Relaxed structures from a DFT study of the etch step HCl(g) → Cl (on 1 Hf) + H (on 1 O) (HCl splitting its H-Cl bond, starting over Hf and O) on amorphous HfO2 with 6.7 F per nm²

They can include metastable forms and reference structures, such as a clean host or a free molecule. Learned potentials proposed many of the starting structures, and made any amorphous part.

A slab (ClF8H7Hf28O55), relaxed in r2SCAN+rVV10 with the first 49 atoms held:
99
Lattice="11.0452 0 0 -0.3012 10.8186 0 0 0 25" pbc="T T F"
H 3.936 6.808 6
O 4.147 7.473 6.655
H 0.503 1.544 7.021
H 2.618 3.776 7.005
O 1.034 0.885 7.479
O 1.971 3.436 7.627
H 6.892 8.544 7.691
O 1.544 9.102 7.87
O 9.528 8.735 8.066
Hf 3.057 7.979 8.209
H 4.377 10.627 8.22
O 2.018 6.307 8.3
O 4.565 9.685 8.312
O 6.901 8.257 8.61
Hf -0.088 9.996 8.559
O 10.165 4.413 8.75
Hf 2.333 1.742 8.914
O 4.261 1.958 8.916
Hf 1.026 4.792 8.981
H 6.879 6.044 8.958
O 9.872 0.572 9.287
O 6.962 5.309 9.578
O 7.571 2.533 9.751
Hf 8.725 8.243 9.782
O 1.72 0.124 9.932
Hf 5.617 9.168 10.042
O 1.548 3.061 10.13
Hf 8.717 4.309 10.109
O 3.958 7.954 10.117
Hf 5.618 2.347 10.356
O 9.403 6.454 10.389
O 10.53 9.066 10.431
O 5.564 0.263 10.567
Hf 8.797 1.012 10.78
O 7.66 9.826 10.836
O 0.983 5.385 10.872
O 5.046 4.194 10.951
O 6.887 7.56 10.973
O 9.74 2.813 11.216
Hf 6.206 5.764 11.69
O 1.466 8.172 11.661
Hf 0.733 10.249 11.7
Hf -0.152 6.857 11.828
Hf 0.517 3.438 11.92
O 7.726 4.499 11.956
O 4.279 2.079 12.061
O 6.846 1.814 12.203
Hf 3.387 7.977 12.179
O 5.192 9.052 12.168
O 9.963 0.178 12.251
O 0.982 1.499 12.355
O 4.182 6.146 12.36
Hf 5.166 0.32 12.648
O 10.297 5.04 12.614
O 2.768 10.187 12.581
Hf 4.039 3.959 12.818
O 9.404 8.121 12.824
Hf 7.387 8.713 12.758
O 2.051 4.095 13.192
O 6.865 6.837 13.391
Hf 7.396 3.188 13.589
O 6.697 10.459 13.561
O 5.78 4.409 13.651
O 0.409 9.891 13.735
O 0.406 6.851 13.935
Hf 10.735 1.059 13.99
O 2.98 8.085 14.237
O 8.797 1.772 14.26
O -0.04 3.138 14.257
O 4.427 0.139 14.536
O 3.809 2.735 14.544
Hf 10.311 5.122 14.601
O 8.322 4.717 14.766
Hf 10.118 8.61 14.776
Hf 2.222 10.106 14.753
O 7.871 8.643 14.933
O 1.536 1.175 15.032
O 6.427 1.954 15.013
Hf 1.925 3.292 15.129
Hf 7.792 0.291 15.221
Hf 7.498 6.593 15.243
O 9.505 10.521 15.349
O 3.327 5.156 15.386
Hf 1.912 6.853 15.407
O 9.492 6.807 15.624
O 0.864 5.019 15.844
F 5.5 7.114 15.806
Hf 4.631 1.589 15.922
O 0.955 8.603 15.867
F 3.344 -0.001 16.635
F 6.289 0.136 16.659
F 5.249 3.493 16.828
Hf 4.641 5.483 16.787
F 2.893 2.625 16.868
F 6.793 5.505 16.905
H 7.653 2.972 17.05
F 3.187 7.047 17.052
Cl 8.586 2.178 17.465
F 4.226 5.266 18.621

A slab (ClF8H7Hf28O55), relaxed in r2SCAN+rVV10 with the first 49 atoms held:
99
Lattice="11.0452 0 0 -0.3012 10.8186 0 0 0 25" pbc="T T F"
H 3.936 6.808 6
O 4.147 7.473 6.655
H 0.503 1.544 7.021
H 2.618 3.776 7.005
O 1.034 0.885 7.479
O 1.971 3.436 7.627
H 6.892 8.544 7.691
O 1.544 9.102 7.87
O 9.528 8.735 8.066
Hf 3.057 7.979 8.209
H 4.377 10.627 8.22
O 2.018 6.307 8.3
O 4.565 9.685 8.312
O 6.901 8.257 8.61
Hf -0.088 9.996 8.559
O 10.165 4.413 8.75
Hf 2.333 1.742 8.914
O 4.261 1.958 8.916
Hf 1.026 4.792 8.981
H 6.879 6.044 8.958
O 9.872 0.572 9.287
O 6.962 5.309 9.578
O 7.571 2.533 9.751
Hf 8.725 8.243 9.782
O 1.72 0.124 9.932
Hf 5.617 9.168 10.042
O 1.548 3.061 10.13
Hf 8.717 4.309 10.109
O 3.958 7.954 10.117
Hf 5.618 2.347 10.356
O 9.403 6.454 10.389
O 10.53 9.066 10.431
O 5.564 0.263 10.567
Hf 8.797 1.012 10.78
O 7.66 9.826 10.836
O 0.983 5.385 10.872
O 5.046 4.194 10.951
O 6.887 7.56 10.973
O 9.74 2.813 11.216
Hf 6.206 5.764 11.69
O 1.466 8.172 11.661
Hf 0.733 10.249 11.7
Hf -0.152 6.857 11.828
Hf 0.517 3.438 11.92
O 7.726 4.499 11.956
O 4.279 2.079 12.061
O 6.846 1.814 12.203
Hf 3.387 7.977 12.179
O 5.192 9.052 12.168
O 9.963 0.179 12.251
O 0.982 1.499 12.354
O 4.181 6.146 12.358
Hf 5.168 0.322 12.649
O 10.297 5.041 12.614
O 2.768 10.187 12.582
Hf 4.038 3.958 12.818
O 9.403 8.12 12.824
Hf 7.386 8.713 12.759
O 2.051 4.095 13.191
O 6.864 6.837 13.392
Hf 7.395 3.189 13.588
O 6.698 10.459 13.562
O 5.78 4.409 13.651
O 0.408 9.891 13.734
O 0.406 6.85 13.935
Hf 10.736 1.059 13.989
O 2.979 8.085 14.238
O 8.798 1.774 14.258
O -0.039 3.138 14.255
O 4.429 0.139 14.537
O 3.807 2.734 14.543
Hf 10.31 5.121 14.601
O 8.321 4.715 14.768
Hf 10.118 8.61 14.776
Hf 2.223 10.106 14.752
O 7.871 8.642 14.933
O 1.537 1.174 15.03
O 6.425 1.954 15.006
Hf 1.925 3.293 15.128
Hf 7.793 0.296 15.22
Hf 7.497 6.593 15.244
O 9.504 10.522 15.348
O 3.325 5.156 15.387
Hf 1.911 6.853 15.408
O 9.492 6.806 15.624
O 0.862 5.018 15.845
F 5.502 7.113 15.809
Hf 4.632 1.591 15.923
O 0.954 8.603 15.867
F 3.345 0 16.635
F 6.296 0.146 16.664
F 5.243 3.494 16.824
Hf 4.641 5.482 16.787
F 2.89 2.624 16.868
F 6.795 5.5 16.902
H 7.752 3.07 17.026
F 3.186 7.045 17.053
Cl 8.614 2.208 17.457
F 4.234 5.269 18.623

A slab (ClF8H7Hf28O55), relaxed in r2SCAN+rVV10 with the first 49 atoms held:
99
Lattice="11.0452 0 0 -0.3012 10.8186 0 0 0 25" pbc="T T F"
H 3.936 6.808 6
O 4.147 7.473 6.655
H 0.503 1.544 7.021
H 2.618 3.776 7.005
O 1.034 0.885 7.479
O 1.971 3.436 7.627
H 6.892 8.544 7.691
O 1.544 9.102 7.87
O 9.528 8.735 8.066
Hf 3.057 7.979 8.209
H 4.377 10.627 8.22
O 2.018 6.307 8.3
O 4.565 9.685 8.312
O 6.901 8.257 8.61
Hf -0.088 9.996 8.559
O 10.165 4.413 8.75
Hf 2.333 1.742 8.914
O 4.261 1.958 8.916
Hf 1.026 4.792 8.981
H 6.879 6.044 8.958
O 9.872 0.572 9.287
O 6.962 5.309 9.578
O 7.571 2.533 9.751
Hf 8.725 8.243 9.782
O 1.72 0.124 9.932
Hf 5.617 9.168 10.042
O 1.548 3.061 10.13
Hf 8.717 4.309 10.109
O 3.958 7.954 10.117
Hf 5.618 2.347 10.356
O 9.403 6.454 10.389
O 10.53 9.066 10.431
O 5.564 0.263 10.567
Hf 8.797 1.012 10.78
O 7.66 9.826 10.836
O 0.983 5.385 10.872
O 5.046 4.194 10.951
O 6.887 7.56 10.973
O 9.74 2.813 11.216
Hf 6.206 5.764 11.69
O 1.466 8.172 11.661
Hf 0.733 10.249 11.7
Hf -0.152 6.857 11.828
Hf 0.517 3.438 11.92
O 7.726 4.499 11.956
O 4.279 2.079 12.061
O 6.846 1.814 12.203
Hf 3.387 7.977 12.179
O 5.192 9.052 12.168
O 9.946 0.186 12.269
O 0.974 1.496 12.354
O 4.177 6.145 12.356
O 10.301 5.041 12.625
O 2.767 10.196 12.585
Hf 5.164 0.324 12.651
Hf 7.39 8.706 12.746
Hf 4.039 3.961 12.813
O 9.409 8.115 12.826
O 2.054 4.091 13.187
O 6.844 6.848 13.389
O 6.707 10.459 13.521
Hf 7.388 3.182 13.604
O 5.775 4.4 13.653
O 0.412 9.892 13.733
O 0.41 6.836 13.944
Hf 10.735 1.061 14.002
O 2.988 8.093 14.233
O 8.803 1.784 14.329
O -0.029 3.144 14.252
O 3.806 2.717 14.536
O 4.45 0.112 14.552
Hf 10.288 5.108 14.614
O 8.297 4.765 14.695
Hf 10.127 8.609 14.777
Hf 2.229 10.111 14.755
O 7.866 8.666 14.923
O 1.543 1.174 15.025
O 6.412 1.911 14.976
Hf 1.936 3.282 15.119
Hf 7.791 0.242 15.187
Hf 7.492 6.602 15.241
O 3.328 5.161 15.359
Hf 1.926 6.862 15.396
O 9.514 10.515 15.355
O 9.488 6.815 15.625
F 5.484 7.123 15.779
Hf 4.645 1.599 15.921
O 0.878 5.025 15.881
O 0.967 8.61 15.862
F 3.359 0.022 16.642
F 6.421 0.18 16.721
F 5.228 3.501 16.783
Hf 4.645 5.482 16.771
F 2.878 2.642 16.865
F 6.78 5.532 16.889
F 3.184 7.045 17.045
H -0.101 4.408 17.127
Cl 9.846 3.767 17.507
F 4.214 5.257 18.599

A slab (ClF8H7Hf28O55), relaxed in r2SCAN+rVV10 with the first 49 atoms held:
99
Lattice="11.0452 0 0 -0.3012 10.8186 0 0 0 25" pbc="T T F"
H 3.936 6.808 6
O 4.147 7.473 6.655
H 0.503 1.544 7.021
H 2.618 3.776 7.005
O 1.034 0.885 7.479
O 1.971 3.436 7.627
H 6.892 8.544 7.691
O 1.544 9.102 7.87
O 9.528 8.735 8.066
Hf 3.057 7.979 8.209
H 4.377 10.627 8.22
O 2.018 6.307 8.3
O 4.565 9.685 8.312
O 6.901 8.257 8.61
Hf -0.088 9.996 8.559
O 10.165 4.413 8.75
Hf 2.333 1.742 8.914
O 4.261 1.958 8.916
Hf 1.026 4.792 8.981
H 6.879 6.044 8.958
O 9.872 0.572 9.287
O 6.962 5.309 9.578
O 7.571 2.533 9.751
Hf 8.725 8.243 9.782
O 1.72 0.124 9.932
Hf 5.617 9.168 10.042
O 1.548 3.061 10.13
Hf 8.717 4.309 10.109
O 3.958 7.954 10.117
Hf 5.618 2.347 10.356
O 9.403 6.454 10.389
O 10.53 9.066 10.431
O 5.564 0.263 10.567
Hf 8.797 1.012 10.78
O 7.66 9.826 10.836
O 0.983 5.385 10.872
O 5.046 4.194 10.951
O 6.887 7.56 10.973
O 9.74 2.813 11.216
Hf 6.206 5.764 11.69
O 1.466 8.172 11.661
Hf 0.733 10.249 11.7
Hf -0.152 6.857 11.828
Hf 0.517 3.438 11.92
O 7.726 4.499 11.956
O 4.279 2.079 12.061
O 6.846 1.814 12.203
Hf 3.387 7.977 12.179
O 5.192 9.052 12.168
O 9.963 0.178 12.251
O 0.982 1.499 12.355
O 4.182 6.146 12.358
Hf 5.167 0.321 12.649
O 10.297 5.04 12.614
O 2.768 10.188 12.582
Hf 4.039 3.958 12.817
O 9.403 8.121 12.824
Hf 7.387 8.713 12.759
O 2.052 4.095 13.192
O 6.864 6.837 13.391
Hf 7.396 3.189 13.588
O 6.698 10.459 13.562
O 5.78 4.41 13.65
O 0.409 9.891 13.735
O 0.406 6.851 13.935
Hf 10.736 1.059 13.99
O 2.979 8.085 14.237
O 8.797 1.773 14.257
O -0.039 3.138 14.256
O 4.429 0.139 14.537
O 3.808 2.735 14.544
Hf 10.31 5.122 14.601
O 8.321 4.716 14.766
Hf 10.118 8.61 14.776
Hf 2.223 10.106 14.752
O 7.871 8.643 14.933
O 1.537 1.175 15.03
O 6.426 1.955 15.009
Hf 1.926 3.293 15.129
Hf 7.793 0.294 15.221
Hf 7.498 6.593 15.243
O 9.505 10.522 15.348
O 3.326 5.157 15.387
Hf 1.912 6.854 15.407
O 9.492 6.806 15.625
O 0.863 5.019 15.844
F 5.501 7.113 15.807
Hf 4.632 1.591 15.922
O 0.954 8.603 15.867
F 3.344 0 16.635
F 6.296 0.145 16.665
F 5.244 3.495 16.826
Hf 4.642 5.483 16.788
F 2.891 2.624 16.868
F 6.795 5.503 16.904
H 7.706 3.028 17.035
F 3.187 7.048 17.053
Cl 8.608 2.204 17.456
F 4.231 5.27 18.623

A slab (ClF8H7Hf28O55), relaxed in r2SCAN+rVV10 with the first 49 atoms held:
99
Lattice="11.0452 0 0 -0.3012 10.8186 0 0 0 25" pbc="T T F"
H 3.936 6.808 6
O 4.147 7.473 6.655
H 0.503 1.544 7.021
H 2.618 3.776 7.005
O 1.034 0.885 7.479
O 1.971 3.436 7.627
H 6.892 8.544 7.691
O 1.544 9.102 7.87
O 9.528 8.735 8.066
Hf 3.057 7.979 8.209
H 4.377 10.627 8.22
O 2.018 6.307 8.3
O 4.565 9.685 8.312
O 6.901 8.257 8.61
Hf -0.088 9.996 8.559
O 10.165 4.413 8.75
Hf 2.333 1.742 8.914
O 4.261 1.958 8.916
Hf 1.026 4.792 8.981
H 6.879 6.044 8.958
O 9.872 0.572 9.287
O 6.962 5.309 9.578
O 7.571 2.533 9.751
Hf 8.725 8.243 9.782
O 1.72 0.124 9.932
Hf 5.617 9.168 10.042
O 1.548 3.061 10.13
Hf 8.717 4.309 10.109
O 3.958 7.954 10.117
Hf 5.618 2.347 10.356
O 9.403 6.454 10.389
O 10.53 9.066 10.431
O 5.564 0.263 10.567
Hf 8.797 1.012 10.78
O 7.66 9.826 10.836
O 0.983 5.385 10.872
O 5.046 4.194 10.951
O 6.887 7.56 10.973
O 9.74 2.813 11.216
Hf 6.206 5.764 11.69
O 1.466 8.172 11.661
Hf 0.733 10.249 11.7
Hf -0.152 6.857 11.828
Hf 0.517 3.438 11.92
O 7.726 4.499 11.956
O 4.279 2.079 12.061
O 6.846 1.814 12.203
Hf 3.387 7.977 12.179
O 5.192 9.052 12.168
O 9.915 0.176 12.288
O 0.962 1.49 12.345
O 4.177 6.145 12.359
O 10.298 5.042 12.607
O 2.745 10.174 12.568
Hf 5.195 0.321 12.668
Hf 4.03 3.957 12.812
O 9.409 8.096 12.797
Hf 7.377 8.74 12.786
O 2.04 4.107 13.184
O 6.845 6.858 13.4
Hf 7.384 3.199 13.597
O 5.775 4.408 13.642
O 0.374 9.893 13.727
O 6.663 10.434 13.669
O 0.391 6.855 13.94
Hf 10.726 1.083 13.958
O -0.055 3.137 14.213
O 2.967 8.085 14.236
O 8.781 1.765 14.33
O 4.349 0.199 14.509
O 3.774 2.763 14.543
Hf 10.299 5.106 14.593
O 8.312 4.728 14.729
Hf 10.145 8.496 14.739
Hf 2.197 10.095 14.731
O 7.976 8.61 14.919
O 1.49 1.183 15.018
O 6.37 1.984 15.019
Hf 1.905 3.298 15.121
Hf 7.5 6.588 15.245
Hf 7.672 0.452 15.387
O 3.323 5.182 15.403
Hf 1.93 6.84 15.423
O 9.619 10.493 15.468
O 9.509 6.753 15.65
O 0.856 5.009 15.828
F 5.512 7.137 15.809
O 0.941 8.586 15.861
Hf 4.543 1.6 15.958
H 9.771 10.786 16.39
F 5.993 0.154 16.629
F 2.948 10.808 16.611
F 5.148 3.504 16.826
Hf 4.651 5.501 16.808
F 2.82 2.602 16.87
F 6.779 5.5 16.887
F 3.186 7.08 17.053
Cl 8.637 1.116 17.582
F 4.224 5.319 18.638

A slab (ClF8H7Hf28O55), relaxed in r2SCAN+rVV10 with the first 49 atoms held:
99
Lattice="11.0452 0 0 -0.3012 10.8186 0 0 0 25" pbc="T T F"
H 3.936 6.808 6
O 4.147 7.473 6.655
H 0.503 1.544 7.021
H 2.618 3.776 7.005
O 1.034 0.885 7.479
O 1.971 3.436 7.627
H 6.892 8.544 7.691
O 1.544 9.102 7.87
O 9.528 8.735 8.066
Hf 3.057 7.979 8.209
H 4.377 10.627 8.22
O 2.018 6.307 8.3
O 4.565 9.685 8.312
O 6.901 8.257 8.61
Hf -0.088 9.996 8.559
O 10.165 4.413 8.75
Hf 2.333 1.742 8.914
O 4.261 1.958 8.916
Hf 1.026 4.792 8.981
H 6.879 6.044 8.958
O 9.872 0.572 9.287
O 6.962 5.309 9.578
O 7.571 2.533 9.751
Hf 8.725 8.243 9.782
O 1.72 0.124 9.932
Hf 5.617 9.168 10.042
O 1.548 3.061 10.13
Hf 8.717 4.309 10.109
O 3.958 7.954 10.117
Hf 5.618 2.347 10.356
O 9.403 6.454 10.389
O 10.53 9.066 10.431
O 5.564 0.263 10.567
Hf 8.797 1.012 10.78
O 7.66 9.826 10.836
O 0.983 5.385 10.872
O 5.046 4.194 10.951
O 6.887 7.56 10.973
O 9.74 2.813 11.216
Hf 6.206 5.764 11.69
O 1.466 8.172 11.661
Hf 0.733 10.249 11.7
Hf -0.152 6.857 11.828
Hf 0.517 3.438 11.92
O 7.726 4.499 11.956
O 4.279 2.079 12.061
O 6.846 1.814 12.203
Hf 3.387 7.977 12.179
O 5.192 9.052 12.168
O 9.97 0.172 12.236
O 0.981 1.497 12.346
O 4.194 6.142 12.37
Hf 5.16 0.296 12.647
O 10.293 5.039 12.61
O 2.785 10.168 12.568
Hf 4.05 3.943 12.833
O 9.391 8.115 12.826
Hf 7.362 8.752 12.79
O 2.056 4.086 13.194
O 6.849 6.855 13.403
Hf 7.464 3.211 13.528
O 5.813 4.373 13.63
O 6.639 10.478 13.642
O 0.425 9.876 13.714
O 0.412 6.842 13.93
Hf 10.725 1.05 13.979
O 8.761 1.71 14.244
O -0.059 3.132 14.235
O 2.993 8.084 14.236
O 4.373 0.249 14.516
O 3.815 2.759 14.592
Hf 10.312 5.122 14.602
O 8.326 4.72 14.735
Hf 2.212 10.093 14.731
Hf 10.14 8.574 14.764
O 1.534 1.173 15.004
O 7.875 8.653 14.961
Hf 1.907 3.283 15.122
O 6.476 2.14 15.225
Hf 7.49 6.585 15.249
O 9.567 10.47 15.3
Hf 7.896 0.226 15.362
O 3.337 5.169 15.41
Hf 1.932 6.841 15.409
O 9.486 6.791 15.625
O 0.867 5.009 15.834
O 0.966 8.592 15.85
F 5.522 7.135 15.874
Hf 4.513 1.559 16.015
H 6.914 2.545 16.005
F 6.066 0.081 16.506
F 2.98 10.768 16.637
F 6.76 5.407 16.83
Hf 4.637 5.491 16.834
F 2.799 2.547 16.887
F 5.099 3.463 16.931
F 3.176 7.064 17.059
Cl 8.489 1.519 17.394
F 4.227 5.341 18.671

A slab (ClF8H7Hf28O55), relaxed in r2SCAN+rVV10 with the first 49 atoms held:
99
Lattice="11.0452 0 0 -0.3012 10.8186 0 0 0 25" pbc="T T F"
H 3.936 6.808 6
O 4.147 7.473 6.655
H 0.503 1.544 7.021
H 2.618 3.776 7.005
O 1.034 0.885 7.479
O 1.971 3.436 7.627
H 6.892 8.544 7.691
O 1.544 9.102 7.87
O 9.528 8.735 8.066
Hf 3.057 7.979 8.209
H 4.377 10.627 8.22
O 2.018 6.307 8.3
O 4.565 9.685 8.312
O 6.901 8.257 8.61
Hf -0.088 9.996 8.559
O 10.165 4.413 8.75
Hf 2.333 1.742 8.914
O 4.261 1.958 8.916
Hf 1.026 4.792 8.981
H 6.879 6.044 8.958
O 9.872 0.572 9.287
O 6.962 5.309 9.578
O 7.571 2.533 9.751
Hf 8.725 8.243 9.782
O 1.72 0.124 9.932
Hf 5.617 9.168 10.042
O 1.548 3.061 10.13
Hf 8.717 4.309 10.109
O 3.958 7.954 10.117
Hf 5.618 2.347 10.356
O 9.403 6.454 10.389
O 10.53 9.066 10.431
O 5.564 0.263 10.567
Hf 8.797 1.012 10.78
O 7.66 9.826 10.836
O 0.983 5.385 10.872
O 5.046 4.194 10.951
O 6.887 7.56 10.973
O 9.74 2.813 11.216
Hf 6.206 5.764 11.69
O 1.466 8.172 11.661
Hf 0.733 10.249 11.7
Hf -0.152 6.857 11.828
Hf 0.517 3.438 11.92
O 7.726 4.499 11.956
O 4.279 2.079 12.061
O 6.846 1.814 12.203
Hf 3.387 7.977 12.179
O 5.192 9.052 12.168
O 9.939 0.178 12.263
O 0.981 1.481 12.33
O 4.188 6.155 12.367
Hf 5.185 0.335 12.637
O 10.31 5.072 12.614
O 2.792 10.198 12.562
Hf 7.369 8.708 12.734
Hf 4.044 3.958 12.805
O 9.398 8.123 12.786
O 2.07 4.089 13.175
O 6.899 6.826 13.357
O 6.702 10.468 13.522
Hf 7.394 3.188 13.608
O 5.781 4.418 13.653
O 0.414 9.876 13.723
Hf 10.733 1.054 13.984
O 0.39 6.901 14.048
O -0.053 3.127 14.156
O 8.798 1.782 14.325
O 2.846 8.115 14.285
O 4.472 0.178 14.528
O 3.826 2.769 14.548
Hf 10.307 5.14 14.596
Hf 10.045 8.613 14.711
Hf 2.296 10.123 14.68
O 8.321 4.714 14.756
O 7.865 8.661 14.879
O 1.525 1.183 15.007
O 6.427 1.952 15.003
Hf 1.914 3.252 15.1
Hf 7.778 0.261 15.187
Hf 7.504 6.564 15.22
O 9.493 10.52 15.349
O 3.258 5.192 15.513
Hf 1.877 6.759 15.645
O 9.466 6.832 15.609
F 5.535 7.082 15.641
O 0.834 4.893 15.782
Hf 4.647 1.638 15.936
O 0.923 8.862 15.935
F 3.377 0.011 16.602
F 6.405 0.196 16.719
F 2.883 2.596 16.849
F 5.216 3.544 16.817
Hf 4.688 5.555 16.812
F 6.814 5.592 16.936
F 3.488 7.27 16.916
H 0.854 8.891 16.905
Cl 0.842 6.849 17.901
F 4.281 5.415 18.644
